Relaxed point defects in Cs2Pd3Se4 (Fmmm)

Each is one defect in a periodic cell, named by the atoms that it adds and removes. Nearby atoms may have rearranged, and its site needn't be the most stable one. Unless it was free, the lattice is the bulk crystal's, which may come from another functional.

One Pd vacancy (Cs12Pd17Se24, charge -2), relaxed in r2SCAN:
53
Lattice="0 11.1652 0 -9.8292 0 -7.2702 -9.8292 0 7.2702" pbc="T T T"
Se -10.089 1.659 -5.595
Se -9.873 9.15 -5.643
Cs -9.661 5.241 -5.169
Cs -9.857 0.006 -2.302
Cs -13.03 5.641 -2.298
Cs -6.529 5.577 -2.299
Cs -3.353 11.107 -2.295
Cs -16.551 0.335 -2.105
Se -16.122 3.918 -1.677
Se -6.59 1.844 -1.63
Se -13.049 1.904 -1.624
Se -9.792 3.735 -1.633
Se -3.334 3.674 -1.627
Se -3.325 7.4 -1.627
Se -9.821 7.456 -1.625
Se -16.342 7.593 -1.632
Se -13.064 9.345 -1.625
Se -6.568 9.291 -1.625
Pd -13.062 0.046 0.001
Pd -1.738 2.695 -0.002
Pd -11.42 2.814 -0.002
Pd -8.191 2.79 -0.002
Pd -4.961 2.766 -0.001
Pd -14.643 2.883 0.001
Pd -3.318 5.533 -0.004
Pd -9.804 5.596 -0.001
Pd -16.288 5.722 0.001
Pd -4.943 8.343 -0.003
Pd -1.667 8.261 -0.004
Pd -18.022 8.374 -0.004
Pd -11.446 8.399 -0.001
Pd -8.194 8.373 -0.002
Pd -14.721 8.487 0
Pd -0.093 11.023 -0.004
Pd -6.58 11.15 0.001
Se -6.589 1.847 1.63
Se -13.046 1.905 1.625
Se -9.792 3.736 1.628
Se -3.332 3.676 1.621
Se -3.323 7.4 1.621
Se -9.819 7.456 1.623
Se -16.344 7.596 1.632
Se -13.062 9.344 1.623
Se -6.566 9.288 1.622
Se -16.122 3.918 1.678
Cs -16.551 0.333 2.102
Cs -9.855 0.003 2.297
Cs -13.029 5.638 2.294
Cs -6.526 5.574 2.299
Cs -3.353 11.102 2.295
Cs -9.662 5.245 5.164
Se -10.091 1.659 5.588
Se -9.873 9.149 5.633

One Pd vacancy (Cs12Pd17Se24, charge -1, atomic moments summing to 0.7 μB), relaxed in r2SCAN:
53
Lattice="0 11.1652 0 -9.8292 0 -7.2702 -9.8292 0 7.2702" pbc="T T T"
Se -10.013 1.688 -5.611
Se -9.857 9.179 -5.641
Cs -9.721 5.325 -5.118
Cs -9.854 0.019 -2.271
Cs -6.535 5.562 -2.265
Cs -13.048 5.655 -2.282
Cs -3.338 11.091 -2.283
Cs -16.493 0.254 -2.154
Se -16.199 3.892 -1.662
Se -6.582 1.838 -1.621
Se -13.083 1.938 -1.62
Se -3.304 3.642 -1.628
Se -9.803 3.739 -1.623
Se -3.289 7.378 -1.618
Se -9.84 7.477 -1.618
Se -16.357 7.567 -1.633
Se -6.547 9.267 -1.619
Se -13.096 9.368 -1.616
Pd -13.103 0.078 0.001
Pd -4.94 2.748 -0.003
Pd -1.677 2.705 -0.007
Pd -11.444 2.834 0
Pd -8.192 2.789 -0.002
Pd -14.707 2.873 0.003
Pd -3.28 5.502 -0.006
Pd -9.816 5.609 -0.001
Pd -16.359 5.696 0
Pd -4.919 8.32 -0.003
Pd -1.637 8.263 -0.003
Pd -18.021 8.375 -0.002
Pd -11.465 8.425 -0.001
Pd -8.192 8.37 -0.002
Pd -14.749 8.484 0
Pd -6.569 11.134 -0.002
Pd -0.026 11.051 -0.003
Se -6.58 1.84 1.619
Se -13.078 1.937 1.624
Se -3.299 3.643 1.616
Se -9.801 3.741 1.619
Se -3.289 7.375 1.612
Se -9.837 7.477 1.616
Se -16.358 7.568 1.633
Se -6.545 9.266 1.615
Se -13.096 9.367 1.615
Se -16.197 3.896 1.664
Cs -16.493 0.253 2.151
Cs -9.849 0.017 2.262
Cs -6.53 5.56 2.268
Cs -13.045 5.652 2.281
Cs -3.335 11.088 2.28
Cs -9.72 5.325 5.117
Se -10.016 1.683 5.602
Se -9.857 9.179 5.635

One interstitial Se atom (Cs12Pd18Se25, charge -2), relaxed in r2SCAN:
55
Lattice="0 11.1652 0 -9.8292 0 -7.2702 -9.8292 0 7.2702" pbc="T T T"
Se -9.888 1.926 -5.633
Se -9.991 9.394 -5.622
Cs -9.921 5.651 -5.037
Cs -3.235 0.009 -2.266
Cs -6.599 5.58 -2.275
Cs -16.367 0.104 -2.176
Cs -13.159 5.537 -2.203
Cs -9.923 11.089 -2.233
Se -6.564 1.976 -1.796
Se -3.233 3.631 -1.773
Se -3.187 7.463 -1.812
Se -6.645 9.272 -1.812
Se -9.996 7.344 -1.662
Se -9.889 3.651 -1.643
Se -13.143 1.833 -1.509
Se -16.351 3.764 -1.481
Se -13.11 9.248 -1.357
Se -16.372 7.464 -1.334
Pd -4.914 8.372 -0.266
Pd -6.555 0.021 -0.235
Pd -3.247 5.573 -0.213
Pd -8.231 8.296 -0.158
Pd -1.595 8.435 -0.16
Pd -8.186 2.751 -0.089
Pd -4.904 2.795 -0.139
Pd -1.63 2.827 -0.06
Pd -0.004 0.069 0.001
Pd -9.833 5.509 -0.007
Pd -18.018 2.831 0.086
Pd -14.738 2.792 0.135
Pd -11.463 2.757 0.053
Pd -13.09 0.013 0.191
Pd -16.398 5.567 0.243
Pd -11.422 8.305 0.154
Pd -18.055 8.445 0.153
Pd -14.742 8.373 0.261
Se -3.28 7.488 1.344
Se -6.543 9.274 1.334
Se -6.516 1.832 1.483
Se -3.307 3.763 1.498
Se -9.757 3.637 1.613
Se -9.666 7.339 1.66
Se -13.065 1.946 1.761
Se -16.396 3.604 1.797
Se -16.472 7.483 1.815
Se -13.015 9.293 1.799
Cs -3.315 0.073 2.183
Cs -6.522 5.509 2.188
Cs -9.721 11.081 2.23
Cs -16.424 0.002 2.273
Cs -13.06 5.573 2.258
Se -5.016 8.433 3.63
Cs -9.724 5.659 5.029
Se -9.668 9.399 5.612
Se -9.757 1.943 5.652

One interstitial Se atom (Cs12Pd18Se25, charge -1, atomic moments summing to 0.8 μB), loosely relaxed in r2SCAN:
55
Lattice="0 11.1652 0 -9.8292 0 -7.2702 -9.8292 0 7.2702" pbc="T T T"
Pd -9.839 0.051 -7.156
Se -9.867 1.931 -5.56
Se -9.983 9.36 -5.519
Cs -9.876 5.602 -5.032
Cs -6.522 5.559 -2.286
Cs -13.247 5.665 -2.29
Cs -9.876 11.148 -2.247
Cs -3.168 11.154 -2.242
Cs -16.354 0.232 -1.924
Se -6.525 9.237 -1.874
Se -6.521 1.967 -1.831
Se -9.982 7.387 -1.76
Se -3.07 7.395 -1.761
Se -9.874 3.654 -1.717
Se -3.168 3.659 -1.719
Se -13.135 1.889 -1.536
Se -13.145 9.337 -1.486
Se -16.346 3.784 -1.446
Se -16.356 7.535 -1.215
Pd -6.519 0.021 -0.29
Pd -8.211 8.288 -0.272
Pd -4.841 8.291 -0.269
Pd -8.17 2.753 -0.151
Pd -4.87 2.756 -0.152
Pd -9.834 5.533 -0.121
Pd -3.211 5.539 -0.123
Pd -11.436 2.787 -0.001
Pd -1.605 2.796 -0.002
Pd -11.438 8.367 0
Pd -1.616 8.38 -0.004
Pd -13.037 0.04 0.118
Pd -17.996 2.837 0.145
Pd -14.697 2.831 0.144
Pd -16.35 5.574 0.28
Pd -18.041 8.46 0.258
Pd -14.669 8.456 0.257
Se -6.528 9.219 1.194
Se -6.519 1.81 1.437
Se -9.733 3.684 1.532
Se -3.309 3.689 1.531
Se -9.722 7.402 1.481
Se -3.324 7.406 1.48
Se -13 1.922 1.712
Se -16.344 3.628 1.819
Se -12.898 9.349 1.755
Se -16.355 7.519 1.861
Cs -6.519 5.354 1.955
Cs -12.993 5.596 2.241
Cs -16.35 0.032 2.281
Cs -9.613 11.068 2.296
Cs -3.436 11.063 2.302
Se -6.522 8.411 3.621
Cs -9.622 5.675 4.981
Se -9.732 1.902 5.734
Se -9.733 9.346 5.784

One interstitial Cs atom (Cs13Pd18Se24, charge +1), loosely relaxed in r2SCAN:
55
Lattice="0 11.1652 0 -9.8292 0 -7.2702 -9.8292 0 7.2702" pbc="T T T"
Se -9.92 1.908 -5.652
Se -10.001 9.348 -5.655
Cs -9.913 5.573 -5.008
Cs -6.604 5.55 -2.298
Cs -9.917 11.122 -2.265
Cs -3.222 11.148 -2.299
Cs -16.406 0.205 -2.016
Cs -13.077 5.321 -2.022
Se -6.61 9.214 -1.851
Se -6.595 1.934 -1.831
Se -3.234 3.597 -1.833
Se -3.216 7.479 -1.848
Se -9.914 3.625 -1.625
Se -10.002 7.35 -1.621
Se -13.15 1.774 -1.412
Se -16.334 3.749 -1.406
Se -16.472 7.332 -1.252
Se -13.019 9.35 -1.256
Pd -6.586 0.003 -0.322
Pd -3.241 5.527 -0.318
Pd -4.913 8.349 -0.251
Pd -4.913 2.763 -0.22
Pd -8.24 8.297 -0.199
Pd -1.586 8.398 -0.197
Pd -8.194 2.735 -0.111
Pd -1.63 2.802 -0.115
Pd -9.827 5.489 -0.004
Pd -11.46 2.735 0.103
Pd -18.022 2.795 0.114
Pd -14.741 2.759 0.213
Pd -14.745 8.343 0.245
Pd -11.417 8.298 0.193
Pd -18.07 8.396 0.192
Pd -13.074 0.001 0.313
Pd -16.416 5.521 0.32
Se -6.64 9.355 1.248
Se -3.186 7.343 1.251
Se -6.504 1.777 1.405
Se -3.322 3.751 1.403
Se -9.74 3.624 1.615
Se -9.653 7.351 1.617
Se -13.056 1.932 1.824
Se -16.417 3.589 1.831
Se -16.441 7.479 1.846
Se -13.049 9.214 1.842
Cs -3.252 0.201 2.016
Cs -6.582 5.318 2.013
Cs -13.052 5.544 2.294
Cs -16.434 11.142 2.295
Cs -9.742 11.118 2.261
Cs -4.918 8.341 3.632
Cs -9.745 5.578 5.003
Se -9.654 9.348 5.648
Se -9.735 1.91 5.651
Pd -9.829 0.044 7.269

One interstitial Pd atom (Cs12Pd19Se24, charge +2), relaxed in r2SCAN:
55
Lattice="0 11.1652 0 -9.8292 0 -7.2702 -9.8292 0 7.2702" pbc="T T T"
Pd -9.828 0.015 -7.266
Se -9.762 1.899 -5.669
Se -9.721 9.303 -5.667
Cs -9.78 5.583 -5.015
Cs -13.007 5.395 -2.262
Cs -9.779 11.108 -2.257
Cs -3.293 0.023 -2.233
Cs -16.47 0.146 -2.245
Cs -6.528 5.518 -2.227
Se -16.456 7.523 -1.868
Se -13.041 9.161 -1.86
Se -13.113 1.837 -1.704
Se -16.378 3.709 -1.707
Se -9.764 3.623 -1.609
Se -9.723 7.387 -1.605
Se -6.523 1.73 -1.479
Se -3.301 3.799 -1.476
Se -3.327 7.495 -1.436
Se -6.505 9.21 -1.444
Pd -16.279 5.631 -0.164
Pd -14.741 8.317 -0.206
Pd -13.182 11.069 -0.177
Pd -11.474 2.716 -0.064
Pd -18.012 2.825 -0.06
Pd -14.745 2.779 -0.095
Pd -11.502 8.219 -0.108
Pd -17.988 8.464 -0.107
Pd -9.831 5.505 -0.011
Pd -8.18 2.709 0.056
Pd -4.912 2.763 0.089
Pd -1.639 2.819 0.06
Pd -8.158 8.223 0.101
Pd -1.674 8.475 0.11
Pd -3.351 5.63 0.167
Pd -4.911 8.371 0.194
Pd -6.455 11.07 0.163
Se -16.332 7.488 1.442
Se -13.161 9.203 1.427
Se -13.137 1.734 1.469
Se -16.356 3.805 1.476
Se -9.882 3.627 1.597
Se -9.934 7.379 1.598
Se -6.544 1.83 1.703
Se -3.279 3.701 1.698
Se -3.216 7.536 1.858
Se -6.625 9.173 1.858
Cs -16.355 0.013 2.224
Cs -6.64 5.389 2.239
Cs -13.12 5.507 2.23
Cs -9.892 11.101 2.247
Cs -3.178 0.139 2.259
Pd -4.935 8.362 3.635
Cs -9.891 5.589 5.018
Se -9.883 1.897 5.67
Se -9.937 9.307 5.667

One interstitial Pd atom (Cs12Pd19Se24, charge +1, atomic moments summing to 0.8 μB), relaxed in r2SCAN:
55
Lattice="0 11.1652 0 -9.8292 0 -7.2702 -9.8292 0 7.2702" pbc="T T T"
Pd -9.828 0.028 -7.267
Se -9.769 1.908 -5.662
Se -9.738 9.316 -5.664
Cs -9.773 5.601 -5.024
Cs -13.019 5.416 -2.252
Cs -9.773 11.092 -2.251
Cs -3.298 0.013 -2.218
Cs -16.466 0.121 -2.249
Cs -6.525 5.524 -2.218
Se -16.441 7.501 -1.825
Se -13.055 9.189 -1.825
Se -13.105 1.833 -1.702
Se -16.379 3.698 -1.704
Se -9.769 3.619 -1.615
Se -9.74 7.374 -1.608
Se -6.516 1.758 -1.499
Se -3.303 3.776 -1.501
Se -3.312 7.479 -1.465
Se -6.52 9.221 -1.465
Pd -14.748 8.347 -0.176
Pd -13.16 11.082 -0.15
Pd -11.467 2.707 -0.06
Pd -18.016 2.826 -0.056
Pd -14.74 2.772 -0.094
Pd -16.326 5.612 -0.148
Pd -11.488 8.251 -0.095
Pd -18.002 8.437 -0.091
Pd -9.828 5.495 -0.007
Pd -8.181 2.711 0.05
Pd -4.912 2.77 0.088
Pd -1.635 2.829 0.054
Pd -3.326 5.615 0.143
Pd -8.175 8.252 0.089
Pd -1.657 8.438 0.093
Pd -6.491 11.085 0.145
Pd -4.916 8.352 0.168
Se -13.134 1.758 1.493
Se -16.35 3.774 1.495
Se -16.346 7.474 1.463
Se -13.144 9.217 1.457
Se -9.88 3.621 1.604
Se -9.922 7.371 1.601
Se -6.547 1.836 1.699
Se -3.273 3.702 1.697
Se -3.227 7.507 1.821
Se -6.609 9.193 1.818
Cs -16.354 0.006 2.214
Cs -3.188 0.117 2.247
Cs -6.634 5.412 2.244
Cs -13.127 5.517 2.213
Cs -9.885 11.087 2.244
Pd -4.923 8.357 3.634
Cs -9.886 5.605 5.022
Se -9.882 1.904 5.663
Se -9.921 9.318 5.666

Se in place of one Cs atom (Cs11Pd18Se25, charge +1), loosely relaxed in r2SCAN:
54
Lattice="0 11.1652 0 -9.8292 0 -7.2702 -9.8292 0 7.2702" pbc="T T T"
Se -9.844 1.885 -5.782
Se -9.796 9.267 -5.764
Cs -9.816 5.584 -5.149
Cs -12.878 11.092 -4.932
Cs -6.849 11.148 -4.826
Cs -13.104 5.69 -2.382
Cs -6.546 5.558 -2.321
Cs -16.356 0.02 -2.228
Cs -3.294 11.095 -2.216
Se -6.681 1.785 -1.652
Se -13.177 1.982 -1.719
Se -3.404 3.625 -1.668
Se -16.354 3.765 -1.662
Se -9.882 3.769 -1.699
Se -3.27 7.386 -1.654
Se -16.243 7.522 -1.652
Se -12.945 9.333 -1.652
Se -9.779 7.389 -1.606
Se -6.539 9.198 -1.612
Se -10.304 0.727 -0.728
Pd -12.807 0.091 -0.109
Pd -8.428 2.527 -0.085
Pd -5.061 2.722 -0.056
Pd -18.019 2.818 -0.079
Pd -11.488 2.776 -0.082
Pd -1.699 2.752 -0.088
Pd -3.313 5.499 -0.054
Pd -1.608 8.311 -0.059
Pd -17.945 8.386 -0.066
Pd -14.73 2.815 -0.044
Pd -9.834 5.507 -0.003
Pd -16.305 5.641 -0.048
Pd -8.158 8.309 0.009
Pd -4.884 8.31 -0.025
Pd -11.383 8.362 -0.019
Pd -14.623 8.505 -0.047
Pd -6.565 11.086 -0.04
Se -3.365 3.602 1.536
Se -16.39 3.744 1.548
Se -16.273 7.537 1.548
Se -6.693 1.8 1.562
Se -13.132 1.92 1.591
Se -9.903 3.656 1.625
Se -9.804 7.387 1.62
Se -3.227 7.379 1.564
Se -6.497 9.243 1.599
Se -12.978 9.418 1.56
Cs -6.527 5.55 2.214
Cs -13.132 5.681 2.274
Cs -9.714 10.997 2.481
Cs -9.829 5.574 5.005
Se -9.835 1.901 5.588
Se -9.799 9.224 5.608
Pd -9.817 11.153 7.169

Se in place of one Cs atom (Cs11Pd18Se25, charge +3), relaxed in r2SCAN:
54
Lattice="0 11.1652 0 -9.8292 0 -7.2702 -9.8292 0 7.2702" pbc="T T T"
Pd -9.818 11.153 -7.195
Se -9.832 1.898 -5.447
Se -9.833 9.244 -5.447
Cs -9.83 5.57 -4.988
Se -9.854 11.152 -3.928
Cs -16.411 11.162 -2.262
Cs -13.156 5.582 -2.243
Cs -6.514 5.581 -2.237
Cs -3.256 11.164 -2.25
Se -13.118 1.877 -1.657
Se -9.84 3.698 -1.723
Se -9.841 7.504 -1.728
Se -13.127 9.288 -1.655
Se -6.552 1.884 -1.643
Se -6.545 9.283 -1.641
Se -16.468 3.699 -1.499
Se -3.192 3.698 -1.499
Se -16.46 7.456 -1.492
Se -3.204 7.458 -1.492
Pd -12.943 0.001 -0.077
Pd -6.695 0.001 -0.065
Pd -11.387 2.681 -0.103
Pd -8.287 2.702 -0.099
Pd -9.842 5.602 -0.135
Pd -11.376 8.526 -0.101
Pd -8.298 8.502 -0.095
Pd -14.726 2.774 -0.007
Pd -4.936 2.78 -0.003
Pd -14.729 8.392 0.001
Pd -4.937 8.386 0.006
Pd -17.951 2.649 0.13
Pd -1.7 2.655 0.13
Pd -16.392 5.577 0.102
Pd -3.265 5.578 0.104
Pd -17.952 8.497 0.136
Pd -1.705 8.494 0.134
Se -13.035 1.863 1.54
Se -6.634 1.878 1.541
Se -9.845 3.75 1.498
Se -9.847 7.453 1.503
Se -13.036 9.309 1.544
Se -6.636 9.297 1.546
Se -16.308 3.668 1.679
Se -3.345 3.669 1.679
Se -16.305 7.484 1.686
Se -3.349 7.484 1.686
Cs -9.824 0.024 2.172
Cs -13.077 5.58 2.244
Cs -6.596 5.58 2.23
Cs -3.485 11.163 2.348
Cs -16.19 11.163 2.379
Cs -9.832 5.579 5.046
Se -9.826 1.819 5.794
Se -9.827 9.321 5.794

Se in place of one Cs atom (Cs11Pd18Se25, charge -1), relaxed in r2SCAN:
54
Lattice="0 11.1652 0 -9.8292 0 -7.2702 -9.8292 0 7.2702" pbc="T T T"
Se -9.832 1.875 -6.028
Se -9.833 9.288 -5.844
Cs -9.833 5.682 -5.158
Cs -12.77 0.041 -4.725
Cs -6.886 0.038 -4.733
Se -9.834 2.516 -3.605
Cs -12.97 5.467 -2.263
Cs -6.695 5.468 -2.262
Cs -16.33 11.122 -2.248
Cs -3.337 11.122 -2.242
Se -16.25 3.712 -1.726
Se -3.415 3.71 -1.727
Se -16.31 7.448 -1.708
Se -3.356 7.445 -1.708
Se -9.833 7.351 -1.472
Se -13.045 9.24 -1.514
Se -6.621 9.24 -1.515
Se -13.065 1.814 -1.433
Se -6.605 1.815 -1.437
Se -9.836 3.478 -1.227
Pd -17.995 2.804 -0.22
Pd -1.669 2.803 -0.221
Pd -16.361 5.579 -0.099
Pd -3.303 5.575 -0.1
Pd -18.015 8.354 -0.148
Pd -1.651 8.355 -0.148
Pd -4.883 2.749 0.029
Pd -14.783 2.752 0.031
Pd -14.749 8.327 0.003
Pd -4.918 8.325 0.002
Pd -11.478 8.283 0.122
Pd -8.187 8.283 0.121
Pd -13.174 11.087 0.127
Pd -6.496 11.089 0.125
Pd -9.832 5.5 0.176
Pd -11.536 2.687 0.282
Pd -8.134 2.685 0.279
Se -16.497 3.722 1.515
Se -3.168 3.717 1.513
Se -16.459 7.434 1.546
Se -3.206 7.432 1.544
Se -9.831 7.384 1.748
Se -13.171 9.189 1.703
Se -6.493 9.191 1.701
Se -13.314 1.777 1.773
Se -6.354 1.779 1.771
Se -9.833 3.645 1.862
Cs -9.833 11.075 2.046
Cs -13.18 5.526 2.252
Cs -6.484 5.526 2.251
Cs -9.833 5.566 5.007
Se -9.831 1.846 5.421
Se -9.833 9.209 5.465
Pd -9.831 11.105 7.035

Se in place of one Cs atom (Cs11Pd18Se25, charge -3), loosely relaxed in r2SCAN:
54
Lattice="0 11.1652 0 -9.8292 0 -7.2702 -9.8292 0 7.2702" pbc="T T T"
Se -9.828 1.928 -6.102
Se -9.831 9.267 -5.868
Cs -9.828 5.704 -5.265
Cs -12.672 0.11 -4.704
Cs -6.99 0.107 -4.702
Se -9.83 2.496 -3.586
Cs -12.88 5.403 -2.259
Cs -6.779 5.404 -2.259
Cs -16.321 11.143 -2.21
Cs -3.341 11.143 -2.212
Se -16.149 3.746 -1.778
Se -3.508 3.748 -1.778
Se -16.279 7.464 -1.745
Se -3.384 7.465 -1.744
Se -13.017 9.216 -1.496
Se -6.644 9.218 -1.497
Se -13.057 1.768 -1.415
Se -6.604 1.771 -1.416
Se -9.829 7.326 -1.424
Se -9.83 3.47 -1.123
Pd -17.948 2.856 -0.298
Pd -1.714 2.855 -0.295
Pd -18.01 8.372 -0.195
Pd -1.653 8.372 -0.195
Pd -16.352 5.593 -0.128
Pd -3.308 5.594 -0.127
Pd -14.774 2.74 0.039
Pd -4.886 2.741 0.038
Pd -14.744 8.318 0.004
Pd -4.917 8.321 0.005
Pd -11.479 8.252 0.172
Pd -8.181 8.254 0.171
Pd -13.162 11.055 0.167
Pd -6.5 11.056 0.166
Pd -9.829 5.51 0.289
Pd -11.569 2.644 0.36
Pd -8.09 2.647 0.36
Se -16.48 3.75 1.512
Se -3.181 3.752 1.514
Se -16.479 7.448 1.529
Se -3.182 7.448 1.529
Se -13.191 9.153 1.745
Se -6.47 9.157 1.745
Se -13.382 1.725 1.832
Se -6.278 1.725 1.832
Se -9.829 3.596 1.921
Se -9.828 7.45 1.857
Cs -9.829 11.069 2.079
Cs -13.199 5.495 2.25
Cs -6.459 5.497 2.252
Cs -9.83 5.561 5.014
Se -9.832 1.868 5.394
Se -9.832 9.159 5.369
Pd -9.831 11.076 6.971

Se in place of one Cs atom (Cs11Pd18Se25, charge +2, atomic moments summing to 0.8 μB), relaxed in r2SCAN:
54
Lattice="0 11.1652 0 -9.8292 0 -7.2702 -9.8292 0 7.2702" pbc="T T T"
Pd -9.84 0.013 -7.19
Se -9.831 1.914 -5.433
Se -9.832 9.286 -5.426
Cs -9.834 5.589 -4.96
Se -9.825 0.022 -3.89
Cs -16.424 0.001 -2.296
Cs -3.239 0.002 -2.295
Cs -6.492 5.579 -2.263
Cs -13.159 5.574 -2.227
Se -9.845 3.687 -1.704
Se -9.839 7.479 -1.702
Se -13.149 1.884 -1.631
Se -6.533 1.891 -1.635
Se -13.16 9.263 -1.629
Se -6.521 9.262 -1.629
Se -16.5 3.707 -1.507
Se -3.172 3.708 -1.504
Se -16.51 7.46 -1.495
Se -3.164 7.457 -1.491
Pd -11.475 2.805 -0.075
Pd -8.176 2.88 -0.08
Pd -9.692 5.583 -0.114
Pd -8.172 8.286 -0.075
Pd -11.476 8.353 -0.077
Pd -6.508 11.162 -0.057
Pd -14.771 2.783 -0.001
Pd -4.916 2.794 -0.005
Pd -14.778 8.376 0.01
Pd -4.905 8.369 0.007
Pd -13.157 11.158 -0.05
Pd -17.972 2.648 0.125
Pd -1.694 2.652 0.127
Pd -16.442 5.582 0.101
Pd -3.234 5.58 0.104
Pd -17.975 8.529 0.135
Pd -1.694 8.524 0.138
Se -6.596 1.886 1.546
Se -9.841 3.745 1.527
Se -9.84 7.423 1.527
Se -13.083 1.881 1.553
Se -13.081 9.276 1.557
Se -6.591 9.279 1.552
Se -16.353 3.683 1.687
Se -3.323 3.678 1.685
Se -16.361 7.479 1.697
Se -3.315 7.479 1.696
Cs -9.838 11.162 1.78
Cs -13.091 5.58 2.219
Cs -6.57 5.582 2.252
Cs -16.194 11.162 2.393
Cs -3.472 11.163 2.396
Cs -9.837 5.587 5
Se -9.835 1.819 5.779
Se -9.837 9.36 5.79

Se in place of one Cs atom (Cs11Pd18Se25, charge -2, atomic moments summing to 0.8 μB), loosely relaxed in r2SCAN:
54
Lattice="0 11.1652 0 -9.8292 0 -7.2702 -9.8292 0 7.2702" pbc="T T T"
Se -9.831 1.917 -6.067
Se -9.83 9.277 -5.871
Cs -9.83 5.724 -5.241
Cs -12.698 0.086 -4.703
Cs -6.962 0.085 -4.703
Se -9.83 2.506 -3.586
Cs -12.909 5.423 -2.254
Cs -6.751 5.424 -2.254
Cs -16.321 11.131 -2.219
Cs -3.341 11.131 -2.219
Se -16.192 3.727 -1.753
Se -3.469 3.729 -1.753
Se -16.287 7.457 -1.732
Se -3.375 7.457 -1.732
Se -13.019 9.22 -1.494
Se -6.641 9.222 -1.494
Se -13.06 1.778 -1.412
Se -6.601 1.78 -1.413
Se -9.829 7.32 -1.428
Se -9.83 3.474 -1.159
Pd -17.978 2.845 -0.268
Pd -1.683 2.845 -0.269
Pd -18.012 8.369 -0.188
Pd -1.649 8.367 -0.187
Pd -16.352 5.589 -0.12
Pd -3.307 5.589 -0.119
Pd -14.779 2.741 0.039
Pd -4.882 2.743 0.04
Pd -14.743 8.319 0.006
Pd -4.918 8.318 0.007
Pd -11.474 8.258 0.162
Pd -8.185 8.259 0.163
Pd -13.166 11.059 0.16
Pd -6.495 11.061 0.16
Pd -11.549 2.65 0.33
Pd -8.111 2.651 0.33
Pd -9.829 5.49 0.262
Se -16.489 3.739 1.506
Se -3.169 3.739 1.506
Se -16.477 7.444 1.528
Se -3.183 7.443 1.529
Se -13.181 9.16 1.735
Se -6.478 9.163 1.735
Se -13.353 1.744 1.809
Se -6.307 1.746 1.811
Se -9.829 7.416 1.826
Se -9.83 3.594 1.908
Cs -9.83 11.051 2.073
Cs -13.191 5.504 2.253
Cs -6.467 5.505 2.254
Cs -9.831 5.57 5.013
Se -9.831 1.874 5.395
Se -9.832 9.191 5.401
Pd -9.831 11.103 6.99

Cs in place of one Se atom (Cs13Pd18Se23, charge +1), loosely relaxed in r2SCAN:
54
Lattice="0 11.1652 0 -9.8292 0 -7.2702 -9.8292 0 7.2702" pbc="T T T"
Se -9.829 9.74 -5.783
Cs -9.827 6.028 -5.053
Cs -9.824 2.103 -4.542
Cs -13.104 5.56 -2.282
Cs -6.551 5.56 -2.281
Cs -16.337 11.164 -2.291
Cs -3.317 11.163 -2.29
Cs -9.827 10.863 -1.762
Se -16.321 3.782 -1.715
Se -3.329 3.777 -1.715
Se -13.119 1.856 -1.59
Se -6.534 1.855 -1.588
Se -9.828 7.355 -1.554
Se -16.439 7.47 -1.593
Se -3.218 7.466 -1.593
Se -13.117 9.229 -1.595
Se -6.537 9.227 -1.594
Se -9.827 3.687 -1.508
Pd -18.162 2.785 -0.4
Pd -1.485 2.784 -0.398
Pd -14.835 2.767 -0.038
Pd -4.815 2.765 -0.038
Pd -16.493 5.568 -0.037
Pd -3.158 5.563 -0.037
Pd -14.772 8.334 0.004
Pd -11.486 8.296 0.034
Pd -8.168 8.294 0.034
Pd -4.883 8.33 0.005
Pd -18.041 8.527 -0.034
Pd -1.617 8.525 -0.035
Pd -13.143 11.123 0.007
Pd -6.509 11.121 0.007
Pd -11.495 2.747 0.055
Pd -8.159 2.746 0.055
Pd -9.829 5.528 0.096
Se -16.662 3.587 1.476
Se -2.986 3.583 1.477
Se -13.201 1.846 1.606
Se -6.451 1.846 1.605
Se -16.459 7.461 1.59
Se -3.195 7.457 1.59
Se -13.12 9.242 1.617
Se -6.534 9.24 1.618
Se -9.827 3.63 1.672
Se -9.828 7.435 1.655
Cs -13.198 5.524 2.193
Cs -6.455 5.523 2.193
Cs -9.827 11.065 2.223
Cs -16.267 11.055 2.254
Cs -3.385 11.054 2.256
Cs -9.828 5.683 4.933
Se -9.824 1.957 5.221
Se -9.829 9.327 5.573
Pd -9.826 0.256 6.883

Cs in place of one Se atom (Cs13Pd18Se23, charge -1), loosely relaxed in r2SCAN:
54
Lattice="0 11.1652 0 -9.8292 0 -7.2702 -9.8292 0 7.2702" pbc="T T T"
Se -9.829 9.776 -5.631
Cs -9.828 6.024 -5.055
Cs -9.828 2.118 -4.556
Cs -16.361 0.057 -2.258
Cs -3.298 0.059 -2.258
Cs -13.095 5.549 -2.266
Cs -6.563 5.55 -2.267
Cs -9.829 10.839 -1.803
Se -16.278 3.859 -1.742
Se -3.381 3.859 -1.741
Se -13.118 1.845 -1.604
Se -6.542 1.849 -1.604
Se -9.826 7.331 -1.565
Se -13.132 9.226 -1.577
Se -6.523 9.229 -1.577
Se -9.83 3.712 -1.539
Se -16.461 7.494 -1.548
Se -3.198 7.494 -1.544
Pd -18.137 2.791 -0.369
Pd -1.519 2.792 -0.37
Pd -11.472 2.734 0.049
Pd -14.845 2.773 -0.05
Pd -4.814 2.774 -0.049
Pd -16.491 5.58 0
Pd -3.167 5.579 0.003
Pd -14.783 8.345 0.042
Pd -4.874 8.347 0.045
Pd -18.065 8.549 0.037
Pd -1.593 8.55 0.039
Pd -13.143 11.129 0.014
Pd -6.513 11.133 0.013
Pd -8.188 2.735 0.051
Pd -9.829 5.522 0.108
Pd -11.466 8.296 0.051
Pd -8.186 8.297 0.051
Se -16.634 3.59 1.511
Se -3.022 3.587 1.512
Se -13.21 1.852 1.606
Se -6.448 1.854 1.607
Se -13.116 9.259 1.643
Se -6.54 9.263 1.644
Se -9.831 3.636 1.698
Se -9.826 7.405 1.699
Se -16.441 7.459 1.658
Se -3.217 7.459 1.661
Cs -13.196 5.52 2.205
Cs -6.462 5.521 2.204
Cs -9.828 11.068 2.24
Cs -16.273 11.066 2.27
Cs -3.384 11.068 2.271
Cs -9.83 5.649 4.991
Se -9.828 1.872 5.243
Se -9.831 9.367 5.634
Pd -9.828 0.273 6.976
